Relaxed structures: P63/mmc PtSn(10-11) on R-3c TeO3(11-20)

4 cells of PtSn(10-11) on 3 of TeO3(11-20), with [1-210] along [1-100]; the film is strained by +2.4% and −0.2% in the plane and −1.0% along its normal. The learned potential PET-MAD placed the film on the substrate, for up to three pairs of terminations. DFT then relaxed up to 6 Å on each side of the interface, with the rest of the substrate held and the rest of the film rigid, and the same atoms of each slab alone.

The interface (144 O, 32 Pt, 32 Sn and 48 Te atoms), relaxed in r2SCAN+rVV10:
256
Lattice="-4.6021 7.096 0 -10.9413 -7.096 0 0 0 44.8" pbc="T T F"
O -12.796 -2.679 6.508
O -7.615 -2.679 6.508
O -7.035 4.416 6.508
O -9.124 -2.629 6.839
O -8.545 4.467 6.839
O -3.364 4.467 6.839
O -8.216 -5.197 7.461
O -7.636 1.899 7.461
O -2.455 1.899 7.461
Te -13.222 -3.487 8.246
Te -8.041 -3.487 8.246
Te -12.959 -0.032 8.164
Te -7.778 -0.031 8.164
Te -2.597 -0.031 8.164
Te -7.462 3.609 8.246
O -11.502 -4.014 8.942
O -6.321 -4.014 8.942
O -14.653 0.454 8.922
O -9.472 0.454 8.922
O -4.291 0.454 8.922
O -5.741 3.082 8.942
O -13.042 -1.798 9.099
O -7.861 -1.798 9.099
O -7.282 5.298 9.099
O -11.971 0.554 9.703
O -6.789 0.554 9.703
O -1.608 0.554 9.703
O -9.037 -4.123 9.762
O -8.458 2.973 9.762
O -3.277 2.973 9.762
O -10.476 -1.778 9.881
O -5.295 -1.778 9.881
O -4.716 5.318 9.881
Te -10.651 -3.544 10.625
Te -5.47 -3.544 10.625
Te -10.36 -0.007 10.612
Te -5.179 -0.007 10.612
Te -4.891 3.552 10.625
Te -4.6 7.089 10.612
O -10.809 -5.329 11.318
O -10.229 1.767 11.318
O -5.048 1.767 11.318
O -12.297 -3.046 11.469
O -7.116 -3.046 11.469
O -13.896 -0.495 11.466
O -8.715 -0.495 11.466
O -3.534 -0.495 11.466
O -6.537 4.05 11.469
O -9.698 -3.017 12.204
O -11.323 -0.532 12.185
O -6.142 -0.531 12.185
O -0.961 -0.531 12.185
O -9.119 4.079 12.204
O -3.938 4.079 12.204
O -8.208 -5.321 12.356
O -7.629 1.775 12.356
O -2.448 1.775 12.356
Te -8.061 -3.548 13.083
Te -12.953 0 13.083
Te -7.772 0 13.083
Te -2.591 0 13.083
Te -7.482 3.548 13.083
Te -2.301 3.548 13.083
O -13.098 -1.774 13.77
O -7.917 -1.774 13.77
O -2.735 -1.774 13.77
O -11.624 -4.047 13.961
O -6.443 -4.047 13.961
O -14.572 0.499 13.961
O -9.391 0.499 13.961
O -4.209 0.499 13.961
O -5.863 3.049 13.961
O -9.033 -4.047 14.647
O -11.981 0.499 14.647
O -6.8 0.499 14.647
O -1.619 0.499 14.647
O -8.454 3.049 14.647
O -3.273 3.049 14.647
O -10.507 -1.774 14.838
O -5.326 -1.774 14.838
O -4.747 5.322 14.838
Te -10.652 -3.548 15.525
Te -5.471 -3.548 15.525
Te -10.362 0 15.525
Te -5.181 0 15.525
Te 0 0 15.525
Te -4.892 3.548 15.525
O -10.797 -5.322 16.211
O -10.218 1.774 16.211
O -5.036 1.774 16.211
O -12.271 -3.049 16.402
O -7.09 -3.049 16.402
O -13.925 -0.499 16.402
O -8.743 -0.499 16.402
O -3.562 -0.499 16.402
O -6.51 4.047 16.402
O -9.68 -3.049 17.089
O -11.334 -0.499 17.089
O -6.153 -0.499 17.089
O -0.972 -0.499 17.089
O -9.101 4.047 17.089
O -3.92 4.047 17.089
O -8.206 -5.322 17.28
O -7.627 1.774 17.28
O -2.446 1.774 17.28
Te -8.061 -3.548 17.966
Te -12.953 0 17.966
Te -7.772 0 17.966
Te -2.591 0 17.966
Te -7.482 3.548 17.966
Te -2.301 3.548 17.966
O -13.098 -1.774 18.653
O -7.917 -1.774 18.653
O -2.735 -1.774 18.653
O -11.624 -4.047 18.844
O -6.443 -4.047 18.844
O -14.572 0.499 18.844
O -9.391 0.499 18.844
O -4.209 0.499 18.844
O -5.863 3.049 18.844
O -9.033 -4.047 19.53
O -11.981 0.499 19.53
O -6.8 0.499 19.53
O -1.619 0.499 19.53
O -8.454 3.049 19.53
O -3.273 3.049 19.53
O -10.507 -1.774 19.721
O -5.326 -1.774 19.721
O -4.747 5.322 19.721
Te -10.652 -3.548 20.408
Te -5.471 -3.548 20.408
Te -10.362 0 20.408
Te -5.181 0 20.408
Te 0 0 20.408
Te -4.892 3.548 20.408
O -10.814 -5.315 21.109
O -10.228 1.778 21.109
O -5.047 1.78 21.109
O -12.265 -3.025 21.315
O -7.092 -3.028 21.287
O -13.935 -0.499 21.327
O -8.751 -0.515 21.303
O -3.571 -0.492 21.333
O -6.509 4.072 21.304
O -9.7 -3.065 22.008
O -11.339 -0.479 21.99
O -6.155 -0.487 21.983
O -0.972 -0.477 21.997
O -9.123 4.038 22.006
O -3.946 4.033 22.015
O -8.236 -5.314 22.18
O -7.657 1.786 22.169
O -2.469 1.79 22.196
Te -8.053 -3.546 22.836
Te -7.486 3.549 22.847
Te -13.244 -3.54 22.859
Te -12.949 0.009 22.898
Te -7.781 0.002 22.868
Te -2.583 0.011 22.903
O -13.165 -1.78 23.579
O -7.909 -1.792 23.561
O -2.757 -1.784 23.579
O -6.447 -4.165 23.728
O -11.658 -4.116 23.81
O -9.351 0.517 23.815
O -14.546 0.551 23.809
O -4.177 0.577 23.826
O -5.874 2.985 23.771
O -10.646 -1.737 24.24
O -5.324 -1.828 24.326
O -6.799 0.499 24.415
O -4.876 5.364 24.377
O -8.946 -3.978 24.515
O -11.991 0.503 24.502
O -1.612 0.523 24.489
O -8.363 3.071 24.535
O -3.221 3.11 24.563
Te -5.469 -3.542 25.223
Te -10.608 -3.379 25.209
Te -4.898 3.672 25.236
Te -10.364 -0.172 25.323
Te -5.208 -0.184 25.26
Te -4.572 7.003 25.34
O -10.612 -5.442 26.142
O -9.02 -1.191 26.207
O -14.078 -1.002 26.164
O -10.003 1.52 26.166
O -3.699 -0.757 26.267
O -5.213 1.452 26.31
O -6.392 -0.838 26.625
O -1.152 -0.558 26.818
O -11.383 -0.732 26.872
Sn -2.868 0.519 27.716
Sn -13.062 -1.173 27.956
Sn -6.348 0.677 28.084
Sn -8.537 4.29 28.235
Sn -10.753 -4.955 28.274
Sn -9.197 -1.218 28.309
Pt -8.964 1.543 28.286
Pt -2.301 3.107 28.276
Pt -6.608 -2.145 28.502
Sn -11.547 2.352 28.61
Sn -4.764 3.955 28.718
Pt -4.77 6.609 28.731
Pt -11.199 -2.605 29.606
Pt -4.492 -0.614 29.605
Pt -13.477 0.892 29.67
Pt -6.902 2.721 29.739
Sn -9.037 1.332 30.964
Sn -2.347 3.125 31.016
Sn -6.72 -2.23 31.067
Sn -4.639 6.671 31.249
Pt -9.371 -1.405 31.293
Pt -2.66 0.403 31.311
Sn -9.652 -4.121 31.431
Sn -11.982 -0.642 31.399
Pt -11.656 2.091 31.372
Pt -5.025 3.892 31.371
Sn -7.65 4.815 31.428
Sn -5.298 1.186 31.466
Pt -11.683 -5.395 32.747
Pt -7.376 -0.105 32.67
Pt -9.67 3.445 32.696
Pt -13.975 -1.928 32.762
Sn -9.425 -1.437 34.022
Sn -2.803 0.337 34.022
Sn -11.726 2.111 34.022
Sn -5.104 3.885 34.022
Pt -9.751 -4.171 34.213
Pt -12.052 -0.623 34.213
Pt -5.431 1.151 34.213
Pt -7.732 4.699 34.213
Sn -12.38 -3.356 34.422
Sn -5.759 -1.582 34.422
Sn -14.682 0.192 34.422
Sn -8.06 1.966 34.422
Pt -7.809 -2.908 35.669
Pt -10.11 0.64 35.669
Pt -3.488 2.414 35.669
Pt -5.789 5.962 35.669
Sn -9.87 -4.251 36.946
Sn -12.171 -0.703 36.946
Sn -5.55 1.071 36.946
Sn -7.851 4.619 36.946
Pt -12.486 -3.433 37.105
Pt -5.864 -1.659 37.105
Pt -14.787 0.115 37.105
Pt -8.165 1.889 37.105
Sn -8.427 -0.795 37.452
Sn -1.806 0.979 37.452
Sn -10.728 2.753 37.452
Sn -4.106 4.527 37.452
Pt -10.448 -2.104 38.316
Pt -3.827 -0.33 38.316
Pt -12.749 1.444 38.316
Pt -6.128 3.218 38.316

The strained slab of P63/mmc PtSn(10-11) alone (32 Pt and 32 Sn atoms), relaxed in r2SCAN+rVV10:
64
Lattice="-4.6021 7.096 0 -10.9413 -7.096 0 0 0 24" pbc="T T F"
Sn -10.664 -4.776 6.916
Sn -12.965 -1.228 6.916
Sn -6.344 0.546 6.916
Sn -8.645 4.094 6.916
Pt -6.667 -2.184 7.179
Pt -8.968 1.364 7.179
Pt -2.347 3.138 7.179
Pt -4.648 6.686 7.179
Sn -9.181 -1.294 7.277
Sn -2.559 0.48 7.277
Sn -11.482 2.253 7.277
Sn -4.86 4.028 7.277
Pt -11.226 -2.619 8.48
Pt -4.605 -0.845 8.48
Pt -13.527 0.929 8.48
Pt -6.906 2.703 8.48
Sn -6.69 -2.197 9.809
Sn -8.991 1.351 9.809
Sn -2.37 3.125 9.809
Sn -4.671 6.673 9.809
Pt -9.327 -1.387 10.037
Pt -2.706 0.387 10.037
Pt -11.628 2.161 10.037
Pt -5.007 3.935 10.037
Sn -9.654 -4.12 10.205
Sn -11.955 -0.572 10.205
Sn -5.334 1.202 10.205
Sn -7.635 4.75 10.205
Pt -11.705 -5.449 11.497
Pt -14.006 -1.9 11.497
Pt -7.385 -0.127 11.497
Pt -9.686 3.421 11.497
Sn -9.433 -1.453 12.771
Sn -2.812 0.321 12.771
Sn -11.734 2.095 12.771
Sn -5.113 3.869 12.771
Pt -9.76 -4.187 12.961
Pt -12.061 -0.639 12.961
Pt -5.44 1.135 12.961
Pt -7.741 4.683 12.961
Sn -12.389 -3.372 13.171
Sn -5.768 -1.598 13.171
Sn -14.69 0.176 13.171
Sn -8.069 1.95 13.171
Pt -7.817 -2.924 14.418
Pt -10.118 0.624 14.418
Pt -3.497 2.398 14.418
Pt -5.798 5.946 14.418
Sn -9.879 -4.267 15.695
Sn -12.18 -0.719 15.695
Sn -5.558 1.055 15.695
Sn -7.859 4.603 15.695
Pt -12.494 -3.449 15.853
Pt -5.873 -1.675 15.853
Pt -14.795 0.099 15.853
Pt -8.174 1.874 15.853
Sn -8.435 -0.811 16.201
Sn -1.814 0.963 16.201
Sn -10.736 2.737 16.201
Sn -4.115 4.511 16.201
Pt -10.457 -2.12 17.065
Pt -3.835 -0.346 17.065
Pt -12.758 1.428 17.065
Pt -6.136 3.202 17.065

The interface (144 O, 32 Pt, 32 Sn and 48 Te atoms), relaxed in r2SCAN+rVV10:
256
Lattice="-4.6021 7.096 0 -10.9413 -7.096 0 0 0 44.8" pbc="T T F"
O -8.923 -2.839 6.555
O -12.073 -0.716 6.568
O -6.891 -0.716 6.568
O -1.71 -0.716 6.568
O -8.344 4.257 6.555
O -3.162 4.257 6.555
O -12.811 1.771 7.291
O -7.629 1.771 7.291
O -2.448 1.771 7.291
Te -8.133 -3.507 8.014
Te -12.882 -0.045 8.014
Te -7.701 -0.045 8.014
Te -2.52 -0.045 8.014
Te -7.554 3.589 8.014
Te -2.373 3.589 8.014
O -11.567 -3.993 8.717
O -6.386 -3.993 8.717
O -14.628 0.445 8.719
O -9.447 0.445 8.719
O -4.266 0.445 8.719
O -5.807 3.103 8.717
O -13.104 -1.776 8.901
O -7.923 -1.776 8.901
O -2.741 -1.776 8.901
O -9.071 -4.126 9.556
O -11.943 0.578 9.556
O -6.762 0.578 9.556
O -1.581 0.578 9.556
O -8.492 2.97 9.556
O -3.311 2.97 9.556
O -10.512 -1.775 9.676
O -5.331 -1.775 9.676
O -4.752 5.321 9.676
Te -10.68 -3.54 10.412
Te -5.499 -3.54 10.412
Te -15.517 -0.011 10.41
Te -10.336 -0.011 10.41
Te -5.155 -0.011 10.41
Te -4.92 3.556 10.412
O -10.798 -5.322 11.113
O -10.219 1.774 11.113
O -5.038 1.774 11.113
O -12.316 -3.042 11.264
O -7.135 -3.042 11.264
O -13.882 -0.503 11.265
O -8.701 -0.503 11.265
O -3.519 -0.503 11.265
O -6.556 4.053 11.264
O -9.702 -3.02 11.989
O -11.311 -0.524 11.992
O -6.13 -0.524 11.992
O -0.948 -0.524 11.992
O -9.123 4.075 11.989
O -3.942 4.075 11.989
O -12.807 1.774 12.156
O -7.626 1.774 12.156
O -2.445 1.774 12.156
Te -8.061 -3.548 12.881
Te -12.953 0 12.881
Te -7.772 0 12.881
Te -2.591 0 12.881
Te -7.482 3.548 12.881
Te -2.301 3.548 12.881
O -13.098 -1.774 13.568
O -7.917 -1.774 13.568
O -2.735 -1.774 13.568
O -11.624 -4.047 13.759
O -6.443 -4.047 13.759
O -14.572 0.499 13.759
O -9.391 0.499 13.759
O -4.209 0.499 13.759
O -5.863 3.049 13.759
O -9.033 -4.047 14.445
O -11.981 0.499 14.445
O -6.8 0.499 14.445
O -1.619 0.499 14.445
O -8.454 3.049 14.445
O -3.273 3.049 14.445
O -10.507 -1.774 14.636
O -5.326 -1.774 14.636
O -4.747 5.322 14.636
Te -10.652 -3.548 15.323
Te -5.471 -3.548 15.323
Te -10.362 0 15.323
Te -5.181 0 15.323
Te 0 0 15.323
Te -4.892 3.548 15.323
O -10.797 -5.322 16.009
O -10.218 1.774 16.009
O -5.036 1.774 16.009
O -12.271 -3.049 16.2
O -7.09 -3.049 16.2
O -13.925 -0.499 16.2
O -8.743 -0.499 16.2
O -3.562 -0.499 16.2
O -6.51 4.047 16.2
O -9.68 -3.049 16.887
O -11.334 -0.499 16.887
O -6.153 -0.499 16.887
O -0.972 -0.499 16.887
O -9.101 4.047 16.887
O -3.92 4.047 16.887
O -8.206 -5.322 17.078
O -7.627 1.774 17.078
O -2.446 1.774 17.078
Te -8.061 -3.548 17.764
Te -12.953 0 17.764
Te -7.772 0 17.764
Te -2.591 0 17.764
Te -7.482 3.548 17.764
Te -2.301 3.548 17.764
O -13.098 -1.774 18.451
O -7.917 -1.774 18.451
O -2.735 -1.774 18.451
O -11.624 -4.047 18.642
O -6.443 -4.047 18.642
O -14.572 0.499 18.642
O -9.391 0.499 18.642
O -4.209 0.499 18.642
O -5.863 3.049 18.642
O -9.033 -4.047 19.328
O -11.981 0.499 19.328
O -6.8 0.499 19.328
O -1.619 0.499 19.328
O -8.454 3.049 19.328
O -3.273 3.049 19.328
O -10.507 -1.774 19.519
O -5.326 -1.774 19.519
O -4.747 5.322 19.519
Te -10.652 -3.548 20.206
Te -5.471 -3.548 20.206
Te -10.362 0 20.206
Te -5.181 0 20.206
Te 0 0 20.206
Te -4.892 3.548 20.206
O -10.805 -5.321 20.899
O -10.224 1.775 20.903
O -5.034 1.774 20.903
O -12.267 -3.039 21.11
O -7.095 -3.038 21.078
O -8.758 -0.508 21.11
O -3.563 -0.532 21.078
O -6.504 4.034 21.125
O -13.936 -0.499 21.153
O -9.696 -3.061 21.803
O -11.315 -0.485 21.794
O -0.945 -0.517 21.789
O -6.185 -0.442 21.787
O -9.091 4.033 21.773
O -3.951 4.036 21.791
O -2.412 1.766 21.889
O -8.273 -5.338 21.972
O -7.668 1.771 22.03
Te -8.056 -3.579 22.634
Te -2.562 0.012 22.606
Te -12.923 -0.01 22.747
Te -7.837 -0.011 22.694
Te -2.331 3.525 22.658
Te -7.475 3.551 22.697
O -13.074 -1.822 23.386
O -7.896 -1.808 23.353
O -2.736 -1.746 23.358
O -11.627 -4.168 23.544
O -6.437 -4.171 23.483
O -4.165 0.639 23.469
O -14.591 0.45 23.661
O -9.384 0.463 23.723
O -5.91 2.972 23.678
O -5.332 -1.709 23.894
O -3.215 3.046 24.247
O -8.899 -4.035 24.317
O -12.016 0.394 24.341
O -6.88 0.482 24.319
O -1.732 0.474 24.274
O -8.463 3.134 24.28
O -10.372 -1.855 24.374
O -4.876 5.258 24.372
Te -5.182 -0.114 24.837
Te -10.644 -3.585 25.006
Te -5.545 -3.416 24.987
Te -4.699 6.995 25.146
Te -4.916 3.522 25.233
Te -10.222 -0.13 25.388
O -4.986 1.397 25.939
O -10.531 -5.177 25.971
O -9.876 1.9 26.022
O -8.501 -0.75 26.162
O -11.817 -2.894 26.336
O -4.683 -1.229 26.28
O -6.712 3.708 26.374
O -14.302 -1.036 27.07
O -7.013 -3.366 27.469
Sn -6.939 2.5 28.002
Sn -10.354 2.288 28.093
Sn -8.475 -1.021 28.179
Sn -13.588 0.546 28.162
Pt -8.805 -3.707 28.32
Sn -11.308 -2.871 28.316
Sn -4.577 -1.016 28.302
Pt -4.315 1.738 28.333
Pt -6.601 5.225 28.347
Pt -11.025 -0.19 28.41
Sn -1.813 0.763 28.45
Sn -4.023 4.507 28.367
Pt -6.535 0.249 29.502
Pt -8.723 3.762 29.58
Pt -10.738 -5.099 29.667
Pt -12.985 -1.529 29.898
Sn -4.37 1.631 30.937
Sn -8.666 -3.679 30.977
Sn -10.914 -0.094 31.049
Sn -6.654 5.167 30.952
Pt -8.314 -0.937 31.239
Pt -1.721 0.788 31.248
Pt -10.641 2.626 31.215
Pt -4.04 4.357 31.25
Sn -5.712 -1.771 31.32
Sn -8.003 1.775 31.346
Sn -12.348 -3.648 31.427
Sn -14.656 -0.009 31.388
Pt -10.303 -2.24 32.633
Pt -3.702 -0.452 32.617
Pt -5.991 3.082 32.635
Pt -12.603 1.333 32.652
Sn -8.254 -0.899 33.938
Sn -1.633 0.876 33.938
Sn -10.555 2.65 33.938
Sn -3.934 4.423 33.938
Pt -12.245 -3.49 34.128
Pt -5.624 -1.716 34.128
Pt -14.546 0.058 34.128
Pt -7.925 1.833 34.128
Sn -9.616 -4.304 34.338
Sn -11.917 -0.756 34.338
Sn -5.296 1.018 34.338
Sn -7.597 4.566 34.338
Pt -7.569 -2.974 35.584
Pt -9.87 0.574 35.584
Pt -3.249 2.348 35.584
Pt -5.55 5.896 35.584
Sn -12.124 -3.413 36.861
Sn -5.503 -1.639 36.861
Sn -14.425 0.135 36.861
Sn -7.804 1.909 36.861
Pt -9.503 -4.24 37.02
Pt -11.804 -0.692 37.02
Pt -5.183 1.082 37.02
Pt -7.484 4.63 37.02
Sn -9.247 -1.548 37.367
Sn -2.625 0.226 37.367
Sn -11.548 2 37.367
Sn -4.926 3.774 37.367
Pt -11.547 -5.558 38.231
Pt -13.849 -2.01 38.231
Pt -7.227 -0.236 38.231
Pt -9.528 3.312 38.231

The interface (144 O, 32 Pt, 32 Sn and 48 Te atoms), relaxed in r2SCAN+rVV10:
256
Lattice="-4.6021 7.096 0 -10.9413 -7.096 0 0 0 44.8" pbc="T T F"
O -12.796 -2.679 6.725
O -7.615 -2.679 6.725
O -7.035 4.416 6.725
O -9.124 -2.629 7.056
O -8.545 4.467 7.056
O -3.364 4.467 7.056
O -8.216 -5.197 7.678
O -7.636 1.899 7.678
O -2.455 1.899 7.678
Te -12.959 -0.032 8.381
Te -7.778 -0.031 8.381
Te -2.597 -0.031 8.381
Te -13.222 -3.487 8.463
Te -8.041 -3.487 8.463
Te -7.462 3.609 8.463
O -14.653 0.454 9.139
O -9.472 0.454 9.139
O -4.291 0.454 9.139
O -11.502 -4.014 9.159
O -6.321 -4.014 9.159
O -5.741 3.082 9.159
O -13.042 -1.798 9.316
O -7.861 -1.798 9.316
O -7.282 5.298 9.316
O -11.971 0.554 9.92
O -6.789 0.554 9.92
O -1.608 0.554 9.92
O -9.037 -4.123 9.979
O -8.458 2.973 9.979
O -3.277 2.973 9.979
O -10.476 -1.778 10.098
O -5.295 -1.778 10.098
O -4.716 5.318 10.098
Te -10.651 -3.544 10.842
Te -5.47 -3.544 10.842
Te -10.36 -0.007 10.829
Te -5.179 -0.007 10.829
Te -4.891 3.552 10.842
Te -4.6 7.089 10.829
O -10.809 -5.329 11.535
O -10.229 1.767 11.535
O -5.048 1.767 11.535
O -12.297 -3.046 11.686
O -7.116 -3.046 11.686
O -13.896 -0.495 11.683
O -8.715 -0.495 11.683
O -3.534 -0.495 11.683
O -6.537 4.05 11.686
O -9.698 -3.017 12.421
O -11.323 -0.532 12.402
O -6.142 -0.531 12.402
O -0.961 -0.531 12.402
O -9.119 4.079 12.421
O -3.938 4.079 12.421
O -8.208 -5.321 12.572
O -7.629 1.775 12.572
O -2.448 1.775 12.572
Te -8.061 -3.548 13.3
Te -12.953 0 13.3
Te -7.772 0 13.3
Te -2.591 0 13.3
Te -7.482 3.548 13.3
Te -2.301 3.548 13.3
O -13.098 -1.774 13.987
O -7.917 -1.774 13.987
O -2.735 -1.774 13.987
O -11.624 -4.047 14.178
O -6.443 -4.047 14.178
O -14.572 0.499 14.178
O -9.391 0.499 14.178
O -4.209 0.499 14.178
O -5.863 3.049 14.178
O -9.033 -4.047 14.864
O -11.981 0.499 14.864
O -6.8 0.499 14.864
O -1.619 0.499 14.864
O -8.454 3.049 14.864
O -3.273 3.049 14.864
O -10.507 -1.774 15.055
O -5.326 -1.774 15.055
O -4.747 5.322 15.055
Te -10.652 -3.548 15.742
Te -5.471 -3.548 15.742
Te -10.362 0 15.742
Te -5.181 0 15.742
Te 0 0 15.742
Te -4.892 3.548 15.742
O -10.797 -5.322 16.428
O -10.218 1.774 16.428
O -5.036 1.774 16.428
O -12.271 -3.049 16.619
O -7.09 -3.049 16.619
O -13.925 -0.499 16.619
O -8.743 -0.499 16.619
O -3.562 -0.499 16.619
O -6.51 4.047 16.619
O -9.68 -3.049 17.306
O -11.334 -0.499 17.306
O -6.153 -0.499 17.306
O -0.972 -0.499 17.306
O -9.101 4.047 17.306
O -3.92 4.047 17.306
O -8.206 -5.322 17.497
O -7.627 1.774 17.497
O -2.446 1.774 17.497
Te -8.061 -3.548 18.183
Te -12.953 0 18.183
Te -7.772 0 18.183
Te -2.591 0 18.183
Te -7.482 3.548 18.183
Te -2.301 3.548 18.183
O -13.098 -1.774 18.87
O -7.917 -1.774 18.87
O -2.735 -1.774 18.87
O -11.624 -4.047 19.061
O -6.443 -4.047 19.061
O -14.572 0.499 19.061
O -9.391 0.499 19.061
O -4.209 0.499 19.061
O -5.863 3.049 19.061
O -9.033 -4.047 19.747
O -11.981 0.499 19.747
O -6.8 0.499 19.747
O -1.619 0.499 19.747
O -8.454 3.049 19.747
O -3.273 3.049 19.747
O -10.507 -1.774 19.938
O -5.326 -1.774 19.938
O -4.747 5.322 19.938
Te -10.652 -3.548 20.625
Te -5.471 -3.548 20.625
Te -10.362 0 20.625
Te -5.181 0 20.625
Te 0 0 20.625
Te -4.892 3.548 20.625
O -10.798 -5.319 21.319
O -10.226 1.778 21.318
O -5.043 1.779 21.318
O -12.274 -3.034 21.507
O -7.088 -3.037 21.525
O -13.923 -0.504 21.506
O -8.746 -0.497 21.518
O -3.559 -0.501 21.507
O -6.507 4.065 21.504
O -9.7 -3.048 22.215
O -11.341 -0.475 22.198
O -6.16 -0.491 22.185
O -0.969 -0.487 22.195
O -9.113 4.027 22.216
O -3.942 4.039 22.224
O -8.232 -5.299 22.398
O -7.625 1.791 22.369
O -2.452 1.79 22.378
Te -8.075 -3.535 23.088
Te -12.973 0.009 23.086
Te -7.763 0.02 23.085
Te -2.59 0.013 23.095
Te -2.304 3.549 23.074
Te -7.469 3.553 23.068
O -13.098 -1.779 23.777
O -7.956 -1.759 23.779
O -7.341 5.313 23.759
O -11.623 -4.088 23.948
O -4.193 0.557 23.945
O -6.482 -4.07 24.016
O -14.562 0.53 23.987
O -9.363 0.625 23.954
O -5.88 2.983 23.991
O -5.421 -1.726 24.469
O -10.495 -1.735 24.602
O -12.01 0.525 24.642
O -6.817 0.508 24.663
O -1.63 0.487 24.666
O -8.391 3.117 24.735
O -4.794 5.301 24.671
O -8.983 -3.981 24.772
O -3.178 3.104 24.771
Te -10.361 -0.046 25.433
Te -10.689 -3.505 25.502
Te -5.443 -3.371 25.454
Te -5.168 -0.123 25.483
Te -4.888 3.55 25.528
Te -4.585 6.992 25.546
O -10.823 -5.421 26.287
O -3.7 -0.979 26.299
O -4.969 1.592 26.264
O -10.328 1.733 26.257
O -13.961 -0.709 26.44
O -8.76 -0.502 26.437
O -6.187 -0.806 27.012
O -11.345 -0.641 26.974
O -5.593 6.426 27.062
Pt -2.783 0.065 27.849
Pt -11.793 1.827 27.81
Pt -9.701 -1.721 27.886
Pt -4.966 3.874 28.242
Sn -13.907 -1.617 28.286
Sn -7.581 -0.167 28.377
Sn -11.882 -5.614 28.983
Sn -9.889 3.236 29.032
Pt -4.899 -1.125 29.141
Pt -7.238 2.428 29.099
Sn -8.76 -3.643 29.233
Pt -11.581 -2.944 29.229
Pt -13.838 0.851 29.293
Sn -4.582 1.531 29.295
Sn -11.301 -0.202 29.466
Sn -6.942 5.113 29.456
Pt -6.878 -2.283 30.582
Pt -9.195 1.15 30.578
Pt -2.643 2.971 30.573
Pt -4.808 6.478 30.595
Sn -4.806 -1.011 31.812
Sn -7.151 2.502 31.827
Sn -11.493 -2.82 31.878
Sn -13.769 0.736 31.929
Pt -8.834 -3.629 32.027
Pt -11.111 -0.057 32.133
Pt -4.536 1.687 32.079
Pt -6.797 5.274 32.109
Sn -8.481 -0.897 32.247
Sn -1.863 0.93 32.205
Sn -10.792 2.697 32.231
Sn -4.173 4.424 32.253
Pt -10.782 -4.881 33.539
Pt -13.083 -1.333 33.539
Pt -6.462 0.441 33.539
Pt -8.763 3.989 33.539
Sn -8.743 -3.559 34.814
Sn -11.044 -0.011 34.814
Sn -4.423 1.763 34.814
Sn -6.724 5.31 34.814
Pt -8.409 -0.824 34.983
Pt -1.788 0.95 34.983
Pt -10.711 2.724 34.983
Pt -4.089 4.498 34.983
Sn -12.377 -3.396 35.217
Sn -5.756 -1.622 35.217
Sn -14.678 0.152 35.217
Sn -8.057 1.926 35.217
Pt -10.288 -2.043 36.557
Pt -3.667 -0.269 36.557
Pt -12.589 1.505 36.557
Pt -5.968 3.279 36.557
Sn -8.251 -0.724 37.75
Sn -1.63 1.05 37.75
Sn -10.552 2.824 37.75
Sn -3.931 4.598 37.75
Pt -12.376 -3.402 37.856
Pt -5.755 -1.628 37.856
Pt -14.677 0.146 37.856
Pt -8.056 1.92 37.856
Sn -9.762 -4.223 38.101
Sn -12.062 -0.675 38.101
Sn -5.441 1.099 38.101
Sn -7.742 4.647 38.101

The strained slab of P63/mmc PtSn(10-11) alone (32 Pt and 32 Sn atoms), relaxed in r2SCAN+rVV10:
64
Lattice="-4.6021 7.096 0 -10.9413 -7.096 0 0 0 24" pbc="T T F"
Pt -9.565 -1.534 6.938
Pt -2.944 0.24 6.938
Pt -11.866 2.014 6.938
Pt -5.244 3.788 6.938
Sn -11.872 -5.55 7.81
Sn -14.173 -2.002 7.81
Sn -7.552 -0.228 7.81
Sn -9.853 3.32 7.81
Pt -11.598 -2.852 8.125
Pt -4.977 -1.078 8.125
Pt -13.899 0.696 8.125
Pt -7.278 2.47 8.125
Sn -8.955 -3.658 8.302
Sn -11.256 -0.111 8.303
Sn -4.635 1.663 8.303
Sn -6.936 5.212 8.303
Pt -6.899 -2.325 9.592
Pt -9.2 1.223 9.592
Pt -2.579 2.997 9.592
Pt -4.88 6.545 9.592
Sn -11.483 -2.778 10.812
Sn -4.862 -1.004 10.812
Sn -13.784 0.77 10.812
Sn -7.163 2.543 10.812
Pt -8.869 -3.603 11.016
Pt -11.17 -0.055 11.016
Pt -4.549 1.719 11.016
Pt -6.85 5.267 11.016
Sn -8.528 -0.861 11.211
Sn -1.906 0.913 11.211
Sn -10.829 2.687 11.211
Sn -4.207 4.461 11.211
Pt -10.802 -4.857 12.499
Pt -13.103 -1.309 12.499
Pt -6.482 0.465 12.499
Pt -8.783 4.013 12.499
Sn -8.763 -3.535 13.774
Sn -11.064 0.013 13.774
Sn -4.442 1.787 13.774
Sn -6.743 5.335 13.774
Pt -8.429 -0.8 13.943
Pt -1.808 0.974 13.943
Pt -10.73 2.748 13.943
Pt -4.109 4.522 13.943
Sn -12.397 -3.372 14.177
Sn -5.775 -1.597 14.177
Sn -14.698 0.177 14.177
Sn -8.076 1.95 14.177
Pt -10.308 -2.018 15.517
Pt -3.687 -0.244 15.517
Pt -12.609 1.53 15.517
Pt -5.988 3.304 15.517
Sn -8.271 -0.7 16.71
Sn -1.649 1.074 16.71
Sn -10.572 2.848 16.71
Sn -3.95 4.622 16.71
Pt -12.396 -3.377 16.816
Pt -5.775 -1.603 16.816
Pt -14.697 0.171 16.816
Pt -8.076 1.945 16.816
Sn -9.781 -4.198 17.061
Sn -12.082 -0.65 17.061
Sn -5.461 1.123 17.061
Sn -7.762 4.671 17.061
